Relaxed structures: I4/m Ti5Se4(110) on R32 Ni3Se2(10-11)

6 cells of Ti5Se4(110) on 8 of Ni3Se2(10-11), with [1-13] along [1-10-1]; the film is strained by +0.9% and −2.6% in the plane and +0.7% along its normal. The learned potential PET-MAD placed the film on the substrate, for up to three pairs of terminations. DFT then relaxed up to 6 Å on each side of the interface, with the rest of the substrate held and the rest of the film rigid, and the same atoms of each slab alone.

The interface (72 Ni, 96 Se and 60 Ti atoms), relaxed in r2SCAN+rVV10:
228
Lattice="-8.3799 0 0 -3.9967 -16.7587 0 0 0 38.4" pbc="T T F"
Se -11.424 -15.895 7.054
Se -7.234 -15.895 7.054
Se -7.282 -11.705 7.054
Se -3.092 -11.705 7.054
Se -7.33 -7.515 7.054
Se -3.14 -7.515 7.054
Se -7.379 -3.325 7.054
Se -3.189 -3.325 7.054
Ni -8.179 -13.822 7.364
Ni -3.989 -13.822 7.364
Ni -8.228 -9.632 7.364
Ni -4.038 -9.632 7.364
Ni -8.276 -5.442 7.364
Ni -4.086 -5.442 7.364
Ni -8.324 -1.252 7.364
Ni -4.134 -1.252 7.364
Ni -9.324 -15.865 8.2
Ni -5.134 -15.865 8.2
Ni -9.372 -11.675 8.2
Ni -5.182 -11.675 8.2
Ni -9.42 -7.485 8.2
Ni -5.23 -7.485 8.2
Ni -5.279 -3.296 8.2
Ni -1.089 -3.296 8.2
Se -9.393 -13.757 9.319
Se -5.203 -13.757 9.319
Ni -7.26 -12.598 9.294
Ni -3.07 -12.598 9.294
Se -9.442 -9.567 9.319
Se -5.252 -9.567 9.319
Ni -7.308 -8.409 9.294
Ni -3.118 -8.409 9.294
Se -9.49 -5.377 9.319
Se -5.3 -5.377 9.319
Ni -7.356 -4.219 9.294
Ni -3.166 -4.219 9.294
Se -5.348 -1.188 9.319
Se -1.158 -1.188 9.319
Ni -7.404 -0.029 9.294
Ni -3.214 -0.029 9.294
Se -11.361 -15.722 11.344
Se -7.171 -15.722 11.344
Se -7.22 -11.532 11.344
Se -3.03 -11.532 11.344
Se -7.268 -7.343 11.344
Se -3.078 -7.343 11.344
Se -7.316 -3.153 11.344
Se -3.126 -3.153 11.344
Ni -8.279 -13.658 11.372
Ni -4.089 -13.658 11.372
Ni -8.327 -9.468 11.372
Ni -4.137 -9.468 11.372
Ni -8.376 -5.279 11.372
Ni -4.186 -5.279 11.372
Ni -8.424 -1.089 11.372
Ni -4.234 -1.089 11.372
Ni -9.284 -15.771 12.414
Ni -5.094 -15.771 12.414
Ni -9.332 -11.581 12.414
Ni -5.142 -11.581 12.414
Ni -9.38 -7.391 12.414
Ni -5.19 -7.391 12.414
Ni -5.239 -3.202 12.414
Ni -1.049 -3.202 12.414
Ni -7.316 -4.217 13.43
Ni -3.135 -4.236 13.45
Ni -7.393 -0.053 13.421
Ni -3.18 -0.03 13.424
Se -9.348 -13.682 13.477
Se -5.158 -13.681 13.473
Ni -7.243 -12.602 13.453
Ni -3.046 -12.592 13.452
Se -9.39 -9.495 13.5
Se -5.197 -9.489 13.491
Ni -7.287 -8.418 13.471
Ni -3.091 -8.395 13.452
Se -9.426 -5.311 13.478
Se -5.238 -5.314 13.51
Se -5.297 -1.123 13.466
Se -1.118 -1.129 13.481
Se -11.352 -15.694 15.444
Se -7.086 -15.689 15.48
Ni -8.227 -13.655 15.545
Ni -4.066 -13.617 15.529
Se -2.975 -11.492 15.521
Ni -4.06 -9.401 15.537
Ni -8.263 -5.245 15.493
Se -3.022 -3.152 15.521
Se -7.252 -3.104 15.503
Ni -8.388 -1.066 15.539
Ni -4.155 -1.091 15.467
Se -7.192 -11.552 15.568
Ni -8.306 -9.491 15.589
Se -7.205 -7.361 15.581
Se -3.018 -7.312 15.578
Ni -4.127 -5.253 15.605
Ni -9.232 -15.803 16.47
Ni -5.018 -15.707 16.646
Ni -5.095 -11.567 16.604
Ni -9.28 -7.401 16.648
Ni -5.115 -3.166 16.589
Ni -9.289 -11.59 16.721
Ni -0.962 -3.126 16.698
Ni -5.164 -7.308 16.766
Ni -3.115 -0.072 17.501
Se -9.414 -13.774 17.564
Ni -11.378 -12.652 17.609
Se -5.102 -9.472 17.594
Se -9.219 -5.275 17.555
Ni -7.233 -4.071 17.638
Se -5.163 -1.109 17.59
Ni -7.254 -0.019 17.568
Se -5.045 -13.622 17.691
Ni -7.236 -12.67 17.727
Ni -7.211 -8.592 17.705
Ni -3.021 -8.351 17.72
Ni -2.957 -4.238 17.696
Se -9.337 -9.54 17.788
Se -5.159 -5.175 17.777
Se -1.016 -1.015 17.764
Ti -8.006 -10.889 19.706
Ti -1.776 -2.773 19.817
Ti -5.892 -8.385 19.9
Ti -3.787 -5.476 19.949
Ti -10.09 -13.888 19.986
Se -7.544 -2.662 20.023
Ti -8.138 -0.086 19.997
Se -7.467 -13.553 20.096
Se -3.294 -8.059 20.103
Se -9.63 -16.393 20.181
Se -5.469 -10.944 20.212
Se -1.306 -5.302 20.329
Se -10.377 -11.416 20.733
Se -4.075 -14.308 20.839
Se -6.219 -5.922 20.824
Se -4.166 -3.067 20.816
Se -2.181 -0.3 20.827
Se -8.279 -8.595 20.883
Ti -7.956 -15.492 21.881
Ti -3.796 -9.938 21.888
Ti -8.014 -4.386 21.931
Ti -6.006 -1.573 21.861
Ti -5.879 -12.759 21.953
Ti -1.732 -7.179 21.975
Ti -8.63 -12.748 22.291
Ti -6.575 -9.997 22.346
Ti -4.489 -7.229 22.334
Ti -8.779 -1.679 22.269
Ti -10.72 -15.594 22.372
Ti -2.444 -4.373 22.388
Ti -5.079 -15.694 22.741
Ti -11.349 -12.86 22.686
Ti -9.302 -10.089 22.709
Ti -5.159 -4.519 22.727
Ti -3.145 -1.695 22.744
Ti -7.204 -7.279 22.775
Se -6.887 -14.164 23.821
Se -4.774 -11.36 23.825
Se -2.731 -8.595 23.841
Se -6.969 -2.97 23.802
Se -4.931 -0.191 23.805
Se -9.027 -5.778 23.866
Ti -7.232 -11.671 24.545
Se -11.872 -14.701 24.58
Ti -9.324 -14.483 24.566
Se -9.777 -11.929 24.561
Se -7.731 -9.127 24.589
Ti -5.179 -8.887 24.57
Se -5.64 -6.332 24.586
Ti -3.101 -6.085 24.565
Se -3.611 -3.529 24.602
Ti -1.047 -3.288 24.55
Se -1.537 -0.755 24.56
Ti -7.373 -0.496 24.555
Se -8.522 -15.075 26.928
Se -6.459 -12.282 26.928
Se -4.396 -9.489 26.928
Se -2.333 -6.696 26.928
Se -8.65 -3.903 26.928
Se -6.588 -1.11 26.928
Ti -11.068 -15.309 26.969
Ti -9.005 -12.516 26.969
Ti -6.942 -9.723 26.969
Ti -4.879 -6.93 26.969
Ti -2.817 -4.137 26.969
Ti -0.754 -1.344 26.969
Se -5.148 -15.608 27.706
Se -3.086 -12.815 27.706
Se -9.403 -10.022 27.706
Se -7.34 -7.229 27.706
Se -5.277 -4.436 27.706
Se -3.214 -1.643 27.706
Ti -6.943 -14.103 28.753
Ti -4.88 -11.31 28.753
Ti -2.817 -8.517 28.753
Ti -9.135 -5.724 28.753
Ti -7.072 -2.931 28.753
Ti -5.009 -0.138 28.753
Ti -9.69 -14.175 29.154
Ti -7.628 -11.381 29.154
Ti -5.565 -8.588 29.154
Ti -3.502 -5.795 29.154
Ti -1.439 -3.002 29.154
Ti -7.756 -0.209 29.154
Ti -4.083 -14.23 29.64
Ti -10.4 -11.437 29.64
Ti -8.338 -8.644 29.64
Ti -6.275 -5.85 29.64
Ti -4.212 -3.057 29.64
Ti -2.15 -0.264 29.64
Se -7.918 -15.532 30.69
Se -5.855 -12.739 30.69
Se -3.792 -9.945 30.69
Se -1.729 -7.152 30.69
Se -8.046 -4.359 30.69
Se -5.984 -1.566 30.69
Ti -10.394 -15.824 31.143
Ti -8.332 -13.031 31.143
Ti -6.269 -10.238 31.143
Ti -4.206 -7.444 31.143
Ti -2.143 -4.651 31.143
Ti -8.46 -1.858 31.143
Se -4.522 -16.094 31.436
Se -10.839 -13.301 31.436
Se -8.777 -10.508 31.436
Se -6.714 -7.715 31.436
Se -4.651 -4.922 31.436
Se -2.588 -2.129 31.436

The strained slab of I4/m Ti5Se4(110) alone (48 Se and 60 Ti atoms), relaxed in r2SCAN+rVV10:
108
Lattice="-8.3799 0 0 -3.9967 -16.7587 0 0 0 25.6" pbc="T T F"
Se -9.529 -16.476 7.113
Se -7.466 -13.683 7.113
Se -5.404 -10.89 7.113
Se -3.341 -8.097 7.113
Se -1.278 -5.304 7.113
Se -7.595 -2.511 7.113
Ti -12.037 -16.75 7.383
Ti -9.974 -13.957 7.383
Ti -7.911 -11.164 7.383
Ti -5.848 -8.371 7.383
Ti -3.786 -5.578 7.383
Ti -1.723 -2.784 7.383
Se -4.063 -14.255 7.843
Se -10.38 -11.462 7.842
Se -8.318 -8.669 7.842
Se -6.255 -5.876 7.843
Se -4.192 -3.083 7.842
Se -2.129 -0.29 7.843
Ti -7.886 -15.563 8.915
Ti -5.823 -12.77 8.915
Ti -3.761 -9.978 8.915
Ti -10.077 -7.184 8.915
Ti -8.015 -4.391 8.915
Ti -5.952 -1.598 8.915
Ti -10.681 -15.604 9.386
Ti -8.618 -12.811 9.386
Ti -6.556 -10.018 9.386
Ti -4.493 -7.225 9.386
Ti -2.43 -4.431 9.386
Ti -8.747 -1.638 9.386
Ti -5.068 -15.659 9.778
Ti -11.385 -12.866 9.778
Ti -9.322 -10.073 9.778
Ti -7.26 -7.28 9.778
Ti -5.197 -4.487 9.778
Ti -3.134 -1.694 9.778
Se -6.843 -14.168 10.839
Se -4.781 -11.375 10.839
Se -2.718 -8.582 10.839
Se -9.035 -5.788 10.839
Se -6.972 -2.995 10.839
Se -4.91 -0.202 10.839
Se -11.842 -14.716 11.615
Ti -9.294 -14.475 11.569
Se -9.78 -11.923 11.615
Ti -7.231 -11.682 11.569
Se -7.717 -9.13 11.615
Ti -5.168 -8.888 11.569
Se -5.654 -6.337 11.615
Ti -3.106 -6.095 11.569
Se -3.591 -3.544 11.615
Ti -1.043 -3.302 11.569
Se -1.529 -0.75 11.615
Ti -7.36 -0.509 11.568
Ti -11.048 -15.322 13.996
Se -8.502 -15.088 13.955
Ti -8.986 -12.529 13.996
Se -6.44 -12.295 13.955
Ti -6.923 -9.736 13.996
Se -4.377 -9.502 13.955
Ti -4.86 -6.943 13.996
Se -2.314 -6.709 13.955
Ti -2.797 -4.15 13.996
Se -8.631 -3.916 13.955
Ti -0.734 -1.357 13.996
Se -6.569 -1.123 13.955
Se -5.129 -15.621 14.734
Se -3.066 -12.828 14.734
Se -9.383 -10.035 14.734
Se -7.321 -7.242 14.734
Se -5.258 -4.449 14.734
Se -3.195 -1.656 14.734
Ti -6.924 -14.116 15.78
Ti -4.861 -11.323 15.78
Ti -2.798 -8.53 15.78
Ti -9.115 -5.737 15.78
Ti -7.053 -2.944 15.78
Ti -4.99 -0.151 15.78
Ti -9.671 -14.188 16.182
Ti -7.608 -11.395 16.182
Ti -5.545 -8.601 16.182
Ti -3.483 -5.808 16.182
Ti -1.42 -3.015 16.182
Ti -7.737 -0.222 16.182
Ti -4.064 -14.243 16.668
Ti -10.381 -11.45 16.668
Ti -8.319 -8.657 16.668
Ti -6.256 -5.864 16.668
Ti -4.193 -3.071 16.668
Ti -2.13 -0.277 16.668
Se -7.898 -15.545 17.717
Se -5.836 -12.752 17.717
Se -3.773 -9.959 17.717
Se -1.71 -7.165 17.717
Se -8.027 -4.372 17.717
Se -5.965 -1.579 17.717
Ti -10.375 -15.837 18.17
Ti -8.312 -13.044 18.17
Ti -6.25 -10.251 18.17
Ti -4.187 -7.458 18.17
Ti -2.124 -4.665 18.17
Ti -8.441 -1.871 18.17
Se -4.503 -16.107 18.463
Se -10.82 -13.314 18.463
Se -8.757 -10.521 18.463
Se -6.694 -7.728 18.463
Se -4.632 -4.935 18.463
Se -2.569 -2.142 18.463
